Relaxed point defects in ZnMg4O5 (R-3m)

Each is one defect in a periodic cell, named by the atoms that it adds and removes. Nearby atoms may have rearranged, and its site needn't be the most stable one. Unless it was free, the lattice is the bulk crystal's, which may come from another functional.

Zn in place of one O atom (Mg48O59Zn13, charge +3, atomic moments summing to 0.6 μB), loosely relaxed in r2SCAN:
120
Lattice="8.951 5.1678 0 0 10.3357 0 0 3.4452 12.1638" pbc="T T T"
Zn 1.523 2.461 0.006
Zn 4.352 2.615 0.009
Zn 5.881 5.253 0.005
Zn 7.427 7.63 0.006
Zn 4.598 7.783 0.009
Zn 3.068 10.42 0.006
Zn 8.95 12.059 0.113
O 2.931 3.454 1.244
O 7.442 5.979 1.244
O 1.447 6.058 1.206
O 4.445 6.067 1.244
O 6.02 8.622 1.245
O 1.508 11.147 1.244
O 4.506 11.235 1.244
O 7.503 11.226 1.208
O 8.95 13.725 1.211
O 0 3.355 1.324
O 3.061 8.657 1.325
O 5.89 13.825 1.325
Mg 0 1.682 2.482
Mg 1.482 4.283 2.483
Mg 4.442 4.325 2.481
Mg 3.003 6.91 2.483
Mg 5.97 6.889 2.487
Mg 1.516 9.48 2.483
Mg 4.509 9.492 2.481
Mg 7.468 9.451 2.482
Mg 2.981 12.057 2.487
Mg 5.948 12.077 2.483
Mg 7.435 14.648 2.484
Mg -0.001 6.893 2.609
O 2.965 5.178 3.632
O 0 10.313 3.643
O 5.986 10.346 3.632
O 1.488 2.568 3.66
O -0.001 5.164 3.655
O 5.957 5.172 3.66
O 7.463 7.736 3.66
O 1.497 7.757 3.655
O 4.49 7.758 3.66
O 2.994 10.34 3.661
O 4.46 12.925 3.66
O 7.453 12.925 3.656
Mg -0.001 3.434 4.872
Mg 2.975 3.44 4.872
Mg 1.504 6.026 4.884
Mg 4.479 6.031 4.872
Mg 7.454 6.027 4.879
Mg 0 8.626 4.893
Mg 2.994 8.617 4.872
Mg 5.975 8.608 4.872
Mg 1.496 11.194 4.879
Mg 4.472 11.199 4.872
Mg 7.446 11.193 4.884
Mg 5.957 13.785 4.872
O 1.49 4.31 6.065
O 4.465 4.305 6.064
O -0.001 6.899 6.076
O 2.99 6.888 6.065
O 5.975 6.885 6.087
O 1.492 9.476 6.086
O 4.485 9.473 6.064
O 7.46 9.478 6.065
O 0 12.05 6.086
O 2.975 12.053 6.087
O 5.96 12.057 6.066
O 7.459 14.643 6.086
Mg -0.001 5.172 7.255
Mg 2.984 5.166 7.262
Mg 1.506 7.744 7.252
Mg 4.482 7.749 7.255
Mg 7.458 7.766 7.252
Mg -0.001 10.336 7.283
Mg 2.999 10.328 7.253
Mg 5.966 10.334 7.262
Mg 1.492 12.933 7.253
Mg 4.468 12.916 7.256
Mg 7.444 12.912 7.252
Mg 5.951 15.495 7.253
O 0 3.479 8.475
O 1.496 6.036 8.483
O 4.479 6.02 8.486
O 0 8.642 8.543
O 3.015 8.594 8.474
O 5.977 8.612 8.486
O 1.466 11.181 8.544
O 4.472 11.188 8.486
O 7.454 11.204 8.484
O 2.973 13.779 8.486
O 5.935 13.762 8.475
O 7.484 16.349 8.545
Mg -0.001 6.863 9.625
Mg 5.944 6.901 9.626
Mg 1.597 9.413 9.602
Mg 3.006 12.068 9.626
Mg -0.001 12.176 9.602
Mg 7.354 14.581 9.602
Mg 1.493 4.325 9.666
Mg 2.999 6.876 9.667
Mg 4.495 9.464 9.667
Mg 7.457 9.493 9.667
Mg 5.951 12.044 9.667
Mg 4.455 14.632 9.668
O -0.001 5.186 10.907
O 2.981 5.165 10.873
O 4.494 7.738 10.907
O 1.501 7.763 10.855
O 7.475 7.751 10.854
O 2.98 10.318 10.855
O 5.968 10.334 10.873
O 1.475 12.918 10.855
O 4.456 12.906 10.907
O 7.449 12.932 10.856
O 5.97 15.486 10.856
Zn 0 8.067 12.083
Zn 1.967 11.466 12.082
Zn 6.984 16.636 12.082
Zn 2.974 8.619 12.156
Zn 0 13.758 12.157
Zn 5.977 13.788 12.157

Zn in place of one O atom (Mg48O59Zn13, charge +1, atomic moments summing to 0.8 μB), loosely relaxed in r2SCAN:
120
Lattice="8.951 5.1678 0 0 10.3357 0 0 3.4452 12.1638" pbc="T T T"
Zn 0.09 4.832 0.044
Zn 2.977 5.173 0.019
Zn 1.865 7.838 0.019
Zn 6.02 10.372 -0.001
Zn 8.945 15.438 -0.001
O 4.506 11.206 1.248
O 0.025 3.358 1.31
O 2.971 3.42 1.268
O 1.56 5.977 1.327
O 4.489 6.047 1.267
O 7.467 5.995 1.252
O 0.085 8.585 1.256
O 3.069 8.629 1.309
O 6.013 8.599 1.26
O 7.532 11.123 1.259
O 1.523 11.16 1.259
O 5.903 13.815 1.343
Mg 0.034 6.869 2.445
Mg 5.994 12.049 2.449
Mg 7.476 14.619 2.45
Mg 0.017 1.681 2.468
Mg 1.52 4.277 2.495
Mg 4.468 4.307 2.476
Mg 3.017 6.875 2.492
Mg 5.989 6.878 2.474
Mg 7.482 9.447 2.472
Mg 1.523 9.462 2.468
Mg 4.516 9.476 2.463
Mg 2.999 12.041 2.473
O 5.984 10.328 3.649
O 7.477 12.907 3.646
O 1.505 2.562 3.674
O 0.018 5.149 3.668
O 3.007 5.151 3.679
O 5.979 5.163 3.67
O 1.513 7.743 3.667
O 4.498 7.745 3.667
O 7.473 7.733 3.667
O 0.012 10.318 3.655
O 3.001 10.329 3.665
O 4.481 12.905 3.666
Mg 0.008 3.434 4.871
Mg 2.994 3.432 4.88
Mg 1.5 6.023 4.87
Mg 4.486 6.023 4.877
Mg 7.467 6.017 4.873
Mg 0.009 8.607 4.866
Mg 2.993 8.61 4.869
Mg 5.975 8.607 4.869
Mg 1.497 11.186 4.879
Mg 4.484 11.193 4.867
Mg 7.47 11.191 4.858
Mg 5.973 13.772 4.859
O 1.494 4.301 6.073
O 0.002 6.897 6.076
O 2.982 6.891 6.071
O 5.972 6.886 6.077
O 1.492 9.474 6.09
O 4.474 9.476 6.067
O 7.461 9.474 6.068
O 2.978 12.049 6.085
O 0 12.053 6.089
O 5.973 12.056 6.065
O 4.478 14.635 6.075
O 7.462 14.638 6.084
Mg -0.001 5.177 7.262
Mg 2.973 5.169 7.264
Mg 1.49 7.752 7.278
Mg 4.464 7.758 7.253
Mg 7.449 7.765 7.261
Mg 2.984 10.335 7.279
Mg 5.962 10.343 7.26
Mg 1.49 12.923 7.274
Mg 4.47 12.913 7.263
Mg 7.455 12.919 7.269
Mg 5.951 15.501 7.262
Mg 8.947 15.503 7.297
O 1.481 6.033 8.481
O 4.449 6.037 8.462
O 2.986 8.611 8.49
O 5.948 8.63 8.462
O 8.94 8.637 8.475
O 1.464 11.192 8.535
O 4.471 11.204 8.478
O 7.454 11.215 8.481
O 2.965 13.776 8.483
O 5.942 13.776 8.476
O 8.941 13.81 8.537
O 7.446 16.372 8.51
Mg 5.912 6.919 9.613
Mg 1.469 4.315 9.687
Mg 2.978 6.881 9.681
Mg 1.549 9.446 9.709
Mg 4.488 9.482 9.677
Mg 7.444 9.53 9.664
Mg 2.985 12.058 9.676
Mg 5.952 12.073 9.685
Mg 8.949 12.062 9.681
Mg 4.415 14.626 9.663
Mg 7.357 14.629 9.662
Mg 8.915 17.323 9.654
O 7.389 7.893 10.817
O 5.795 15.489 10.812
O 2.938 5.15 10.864
O 1.524 7.704 10.881
O 4.477 7.751 10.902
O 3.066 10.328 10.869
O 8.94 10.348 10.892
O 5.971 10.379 10.862
O 1.485 12.917 10.884
O 4.46 12.919 10.893
O 7.461 12.933 10.888
Zn 8.769 15.649 11.753
Zn 6.873 16.681 12.002
Zn 4.312 6.021 12.145
Zn 5.904 8.751 12.147
Zn 1.492 5.925 12.162
Zn 7.462 11.145 12.159
Zn 4.582 11.24 12.159
Zn 3.03 13.809 12.155

Zn in place of one O atom (Mg48O59Zn13, charge -1, atomic moments summing to 0.7 μB), loosely relaxed in r2SCAN:
120
Lattice="8.951 5.1678 0 0 10.3357 0 0 3.4452 12.1638" pbc="T T T"
Zn 2.906 5.208 0.011
Zn 8.943 15.394 0.005
Zn 1.736 7.846 0.057
O 0.02 3.398 1.302
O 2.994 3.432 1.27
O 4.503 6.045 1.275
O 7.465 6.034 1.27
O 3.039 8.637 1.306
O 5.986 8.603 1.266
O 1.523 11.2 1.275
O 4.482 11.206 1.269
O 5.938 13.811 1.305
O 1.612 5.997 1.438
O 0.051 8.708 1.419
O 7.423 11.152 1.384
Mg 0.014 1.706 2.448
Mg 4.476 4.315 2.448
Mg 0.015 6.894 2.38
Mg 4.508 9.486 2.443
Mg 1.515 4.297 2.485
Mg 3.024 6.894 2.497
Mg 5.988 6.892 2.454
Mg 1.518 9.494 2.491
Mg 7.473 9.467 2.461
Mg 2.998 12.059 2.454
Mg 5.981 12.06 2.456
Mg 7.475 14.65 2.473
O 1.504 2.578 3.677
O 0.01 5.154 3.687
O 3.024 5.15 3.7
O 5.981 5.173 3.676
O 7.468 7.747 3.672
O 1.519 7.766 3.702
O 4.496 7.752 3.674
O 2.993 10.344 3.678
O 5.957 10.324 3.681
O 0.009 10.367 3.704
O 4.478 12.915 3.67
O 7.458 12.93 3.686
Mg 7.465 11.199 4.846
Mg 0.004 3.444 4.868
Mg 2.991 3.441 4.873
Mg 1.496 6.033 4.853
Mg 4.487 6.023 4.872
Mg 7.469 6.03 4.884
Mg 0.006 8.616 4.866
Mg 2.99 8.617 4.875
Mg 5.971 8.613 4.865
Mg 1.49 11.2 4.888
Mg 4.477 11.193 4.866
Mg 5.97 13.778 4.865
O 1.491 4.301 6.069
O 2.987 6.89 6.07
O 5.969 6.888 6.072
O 8.95 6.895 6.099
O 1.491 9.479 6.099
O 4.469 9.473 6.07
O 7.456 9.473 6.067
O 2.974 12.052 6.082
O 5.961 12.055 6.066
O 8.949 12.062 6.071
O 4.478 14.634 6.075
O 7.456 14.642 6.092
Mg 2.973 5.163 7.259
Mg 1.489 7.744 7.278
Mg 4.471 7.751 7.265
Mg 7.446 7.76 7.278
Mg 2.977 10.331 7.292
Mg 5.958 10.337 7.257
Mg 8.948 10.34 7.258
Mg 1.482 12.921 7.29
Mg 4.462 12.909 7.269
Mg 7.451 12.911 7.271
Mg 5.952 15.501 7.276
Mg 8.943 15.5 7.325
O 4.461 6.024 8.45
O 5.948 8.621 8.449
O 1.485 6.017 8.451
O 2.994 8.596 8.472
O 8.937 8.639 8.468
O 1.464 11.186 8.534
O 4.462 11.193 8.46
O 7.449 11.199 8.451
O 2.967 13.771 8.462
O 5.93 13.761 8.461
O 8.939 13.776 8.506
O 7.437 16.368 8.494
Mg 1.474 4.337 9.687
Mg 3.026 6.842 9.673
Mg 5.951 6.893 9.683
Mg 1.579 9.384 9.734
Mg 4.501 9.453 9.685
Mg 7.44 9.552 9.667
Mg 2.956 12.042 9.709
Mg 5.91 12.039 9.683
Mg 8.945 12.057 9.689
Mg 4.408 14.6 9.676
Mg 7.323 14.584 9.684
Mg 8.898 17.355 9.719
O 1.616 7.569 10.831
O 7.354 7.977 10.817
O 7.356 12.801 10.838
O 5.759 15.469 10.822
O 2.969 5.135 10.854
O 4.479 7.741 10.883
O 3.116 10.309 10.858
O 5.946 10.359 10.852
O 8.942 10.353 10.878
O 4.442 12.901 10.875
O 1.52 13.027 10.858
Zn 8.866 15.486 11.384
Zn 1.522 5.924 12.137
Zn 4.403 6.033 12.135
Zn 0.113 8.272 12.128
Zn 5.905 8.697 12.135
Zn 7.444 11.14 12.135
Zn 4.543 11.228 12.141
Zn 3.038 13.807 12.141
Zn 7.152 16.622 12.081
Zn 6.088 13.861 12.16

Zn in place of one O atom (Mg48O59Zn13, charge -3, atomic moments summing to 0.6 μB), loosely relaxed in r2SCAN:
120
Lattice="8.951 5.1678 0 0 10.3357 0 0 3.4452 12.1638" pbc="T T T"
Zn 0.011 4.917 0.043
Zn 1.691 7.876 0.042
Zn 0.003 10.11 -0.001
Zn 7.266 13.057 0.065
O 0 3.388 1.322
O 2.983 3.424 1.274
O 4.495 6.042 1.276
O 7.441 6.042 1.277
O 3.027 8.643 1.316
O 5.97 8.594 1.273
O 1.506 11.207 1.275
O 4.454 11.21 1.277
O 5.919 13.813 1.324
O 1.625 5.953 1.539
O 8.945 13.939 1.544
O 7.324 11.126 1.555
Mg 0.001 6.891 2.321
Mg 4.441 4.327 2.427
Mg 5.969 6.892 2.435
Mg 8.95 6.852 2.433
Mg 4.509 9.495 2.423
Mg 2.979 12.057 2.435
Mg 1.502 4.272 2.494
Mg 3.019 6.901 2.491
Mg 7.449 9.44 2.495
Mg 1.514 9.502 2.497
Mg 5.927 12.07 2.497
Mg 7.433 14.673 2.504
O 1.497 2.574 3.682
O 0.001 5.128 3.718
O 3.03 5.141 3.731
O 5.965 5.18 3.684
O 4.485 7.749 3.676
O 7.452 7.743 3.682
O 1.522 7.772 3.718
O 2.982 10.345 3.681
O 5.917 10.307 3.734
O 4.463 12.917 3.68
O 7.425 12.943 3.724
O 8.95 15.558 3.743
Mg 1.487 6.031 4.84
Mg 7.462 11.2 4.839
Mg 2.992 3.44 4.871
Mg 4.484 6.022 4.871
Mg 7.463 6.038 4.891
Mg 2.985 8.615 4.875
Mg 5.956 8.608 4.871
Mg 8.95 8.606 4.876
Mg 1.486 11.205 4.889
Mg 4.464 11.188 4.871
Mg 5.963 13.784 4.878
Mg 8.95 13.779 4.858
O -0.001 1.737 6.093
O 1.497 4.3 6.067
O -0.001 6.884 6.06
O 2.991 6.886 6.066
O 5.962 6.892 6.063
O 1.495 9.479 6.087
O 4.464 9.466 6.074
O 7.452 9.467 6.067
O 2.987 12.059 6.062
O 5.957 12.054 6.067
O 4.484 14.635 6.074
O 7.454 14.648 6.088
Mg 2.982 5.166 7.259
Mg 1.493 7.74 7.271
Mg 4.481 7.742 7.273
Mg 7.452 7.76 7.287
Mg 2.989 10.332 7.285
Mg 5.967 10.333 7.259
Mg 8.95 10.344 7.258
Mg 1.497 12.928 7.285
Mg 4.468 12.91 7.271
Mg 7.456 12.907 7.27
Mg 5.959 15.501 7.285
Mg 8.95 15.501 7.335
O 0 3.477 8.449
O 1.496 6.022 8.433
O 4.468 6.023 8.436
O 3.009 8.592 8.449
O 5.964 8.617 8.438
O 1.527 11.217 8.441
O 4.48 11.189 8.435
O 7.453 11.188 8.43
O 8.95 13.736 8.436
O 2.985 13.785 8.435
O 5.939 13.759 8.445
O 7.424 16.384 8.442
Mg 1.48 4.387 9.677
Mg -0.001 6.928 9.714
Mg 3.06 6.855 9.679
Mg 6.008 6.862 9.73
Mg 1.595 9.408 9.71
Mg 4.541 9.419 9.68
Mg 7.47 9.554 9.677
Mg 2.945 12.032 9.722
Mg 5.887 12.022 9.676
Mg 0.002 12.177 9.714
Mg 4.409 14.586 9.679
Mg 7.354 14.571 9.703
O 2.983 5.165 10.844
O 1.646 7.584 10.805
O 7.395 7.968 10.808
O 3.202 10.279 10.806
O 5.966 10.332 10.844
O 7.302 12.742 10.795
O 1.559 13.137 10.804
O 5.746 15.444 10.803
O 0 5.219 10.859
O 4.522 7.72 10.864
O 4.424 12.885 10.854
Zn 8.942 15.494 11.24
Zn 1.503 5.967 12.121
Zn 4.42 6.041 12.126
Zn 5.917 8.657 12.122
Zn 7.45 11.137 12.12
Zn 4.536 11.221 12.122
Zn 3.04 13.822 12.12
Zn 2.79 8.733 12.161
Zn 6.204 13.91 12.156

One Zn vacancy (Mg100O125Zn24, charge -2), relaxed in r2SCAN:
249
Lattice="-7.4591 -4.3065 12.1638 0 8.6131 12.1638 -7.4591 4.3065 -12.1638" pbc="T T T"
Mg -8.91 3.468 -9.774
Mg -6.006 3.468 -9.774
Mg -7.458 5.983 -9.774
O -7.459 4.307 -8.497
Mg -10.437 2.587 -7.301
Mg -4.48 2.587 -7.301
Mg -7.459 7.746 -7.301
O -8.948 3.447 -6.078
O -5.969 3.447 -6.078
O -7.459 6.027 -6.078
Mg -8.953 1.725 -4.869
Mg -5.965 1.725 -4.869
Mg -10.442 4.304 -4.869
Mg -7.459 4.307 -4.87
Mg -4.476 4.304 -4.869
Mg -8.948 6.891 -4.869
Mg -5.97 6.891 -4.869
O -10.441 2.585 -3.661
O -7.459 2.585 -3.66
O -4.478 2.585 -3.661
O -8.951 5.168 -3.66
O -5.968 5.168 -3.66
O -7.459 7.749 -3.661
Mg -8.955 3.443 -2.443
Mg -5.964 3.443 -2.443
Mg -7.459 6.033 -2.443
O -11.933 1.724 -1.273
O -8.951 1.727 -1.269
O -5.968 1.727 -1.269
O -2.986 1.724 -1.273
O -10.44 4.305 -1.269
O -7.459 4.307 -1.266
O -4.479 4.305 -1.269
O -8.948 6.888 -1.269
O -5.971 6.888 -1.269
O -7.46 9.472 -1.273
Zn -12.083 0 0
Zn -8.979 0 0
Zn -5.938 0 0
Zn -2.835 0 0
Zn -1.418 2.456 0
Zn -10.472 2.567 0.008
Zn -7.459 2.577 0
Zn -4.446 2.567 0.007
Zn -2.969 5.143 0
Zn -8.957 5.172 0
Zn -5.961 5.171 0
Zn -7.459 7.785 0.008
Zn -4.489 7.776 0
Zn -6.041 10.464 0
O -13.341 0.91 1.336
O -10.422 0.865 1.269
O -7.458 0.86 1.265
O -4.494 0.865 1.269
O -1.575 0.91 1.336
O -8.946 3.448 1.267
O -5.97 3.448 1.267
O -11.921 3.46 1.269
O -2.995 3.46 1.269
O -10.443 6.03 1.266
O -7.458 6.025 1.267
O -4.474 6.03 1.265
O -8.957 8.595 1.269
O -5.96 8.595 1.269
O -7.458 11.1 1.336
Mg -10.456 -0.853 2.44
Mg -7.458 -0.862 2.441
Mg -4.461 -0.853 2.44
Mg -8.949 1.721 2.443
Mg -5.968 1.721 2.443
Mg -13.426 4.291 2.44
Mg -10.443 4.309 2.443
Mg -7.458 4.307 2.443
Mg -4.474 4.309 2.443
Mg -1.491 4.291 2.44
Mg -11.934 6.891 2.441
Mg -8.953 6.891 2.443
Mg -5.964 6.891 2.443
Mg -2.983 6.891 2.441
Mg -10.428 9.482 2.44
Mg -4.489 9.482 2.44
Mg -11.922 1.73 2.457
Mg -2.995 1.73 2.457
Mg -7.458 9.461 2.457
O -11.924 -0.003 3.679
O -8.947 -0.001 3.664
O -5.97 -0.001 3.664
O -2.993 -0.003 3.679
O -13.423 2.594 3.679
O -10.436 2.588 3.668
O -7.458 2.585 3.664
O -4.481 2.587 3.668
O -1.494 2.595 3.679
O -11.933 5.171 3.664
O -8.949 5.167 3.664
O -5.968 5.168 3.664
O -2.984 5.171 3.664
O -10.444 7.75 3.664
O -7.458 7.745 3.668
O -4.473 7.749 3.664
O -8.958 10.328 3.679
O -5.959 10.328 3.679
Mg -8.953 -1.725 4.868
Mg -5.965 -1.725 4.869
Mg -13.426 0.862 4.859
Mg -10.445 0.857 4.871
Mg -7.459 0.858 4.868
Mg -4.472 0.857 4.871
Mg -1.492 0.862 4.859
Mg -11.94 3.445 4.871
Mg -8.953 3.444 4.87
Mg -5.964 3.444 4.87
Mg -2.978 3.445 4.871
Mg -10.445 6.031 4.868
Mg -7.459 6.032 4.87
Mg -4.473 6.031 4.868
Mg -8.953 8.618 4.871
Mg -5.964 8.618 4.871
Mg -7.459 11.197 4.859
O -10.443 -0.861 6.082
O -7.459 -0.859 6.076
O -4.475 -0.861 6.082
O -11.933 1.724 6.088
O -8.951 1.722 6.082
O -5.967 1.722 6.082
O -2.985 1.724 6.088
O -13.426 4.307 6.082
O -10.443 4.307 6.082
O -7.459 4.307 6.082
O -4.475 4.307 6.082
O -1.491 4.307 6.082
O -11.933 6.89 6.076
O -8.951 6.891 6.082
O -5.967 6.891 6.082
O -2.985 6.89 6.076
O -10.443 9.475 6.082
O -7.459 9.473 6.088
O -4.475 9.475 6.082
Mg -7.459 -2.583 7.305
Mg -8.953 -0.005 7.293
Mg -5.964 -0.005 7.293
Mg -10.445 2.583 7.295
Mg -7.459 2.581 7.294
Mg -4.473 2.583 7.295
Mg -11.94 5.168 7.293
Mg -8.953 5.169 7.294
Mg -5.965 5.169 7.294
Mg -2.978 5.168 7.293
Mg -13.426 7.752 7.305
Mg -10.446 7.757 7.293
Mg -7.459 7.755 7.295
Mg -4.473 7.757 7.293
Mg -1.492 7.752 7.305
O -8.959 -1.715 8.485
O -5.96 -1.715 8.485
O -10.445 0.864 8.5
O -7.459 0.868 8.496
O -4.473 0.864 8.5
O -11.934 3.442 8.5
O -8.95 3.446 8.5
O -5.968 3.446 8.5
O -2.985 3.442 8.5
O -13.424 6.019 8.485
O -10.437 6.026 8.496
O -7.459 6.028 8.5
O -4.482 6.026 8.496
O -1.495 6.019 8.485
O -11.924 8.616 8.485
O -8.948 8.614 8.5
O -5.97 8.614 8.5
O -2.994 8.616 8.485
Mg -10.429 -0.869 9.724
Mg -4.489 -0.869 9.724
Mg -7.459 -0.847 9.707
Mg -11.935 1.723 9.723
Mg -8.954 1.723 9.72
Mg -5.965 1.723 9.72
Mg -2.983 1.723 9.723
Mg -13.426 4.322 9.724
Mg -10.444 4.304 9.72
Mg -7.459 4.307 9.72
Mg -4.474 4.304 9.72
Mg -1.492 4.323 9.724
Mg -11.923 6.884 9.707
Mg -8.95 6.893 9.72
Mg -5.969 6.893 9.72
Mg -2.996 6.884 9.707
Mg -10.457 9.466 9.724
Mg -7.459 9.475 9.723
Mg -4.462 9.466 9.724
O -7.459 -2.486 10.828
O -13.342 7.703 10.828
O -1.576 7.703 10.828
O -8.958 0.018 10.895
O -5.961 0.018 10.895
O -10.444 2.583 10.898
O -7.459 2.588 10.896
O -4.475 2.583 10.898
O -11.923 5.153 10.895
O -8.948 5.166 10.896
O -5.971 5.166 10.896
O -2.997 5.153 10.895
O -10.424 7.748 10.895
O -4.495 7.748 10.895
O -7.459 7.753 10.898
Zn -6.041 -1.85 12.164
Zn -7.459 0.828 12.156
Zn -4.489 0.837 12.164
Zn -8.957 3.442 12.164
Zn -5.961 3.442 12.164
Zn -2.969 3.47 12.164
Zn -10.472 6.046 12.156
Zn -7.459 6.036 12.164
Zn -4.446 6.046 12.156
Zn -1.417 6.158 12.164
O -7.458 -0.859 13.437
O -8.947 1.725 13.433
O -5.97 1.725 13.432
O -10.438 4.309 13.433
O -7.458 4.307 13.43
O -4.478 4.309 13.433
O -11.932 6.89 13.437
O -8.95 6.887 13.433
O -5.966 6.887 13.433
O -2.985 6.889 13.437
Mg -7.458 2.58 14.606
Mg -8.954 5.17 14.606
Mg -5.963 5.17 14.607
O -7.459 0.864 15.824
O -8.95 3.446 15.824
O -5.967 3.446 15.824
O -10.44 6.028 15.824
O -7.458 6.029 15.824
O -4.477 6.028 15.825
Mg -8.947 1.722 17.032
Mg -5.97 1.722 17.032
Mg -10.441 4.31 17.032
Mg -7.459 4.307 17.034
Mg -4.476 4.31 17.032
O -7.459 2.587 18.242
O -8.948 5.167 18.242
O -5.969 5.167 18.242
Mg -7.459 0.867 19.465
Mg -10.438 6.026 19.465
Mg -4.48 6.026 19.465
O -7.459 4.307 20.661
Mg -7.459 2.63 21.938
Mg -8.911 5.145 21.938
Mg -6.007 5.145 21.938
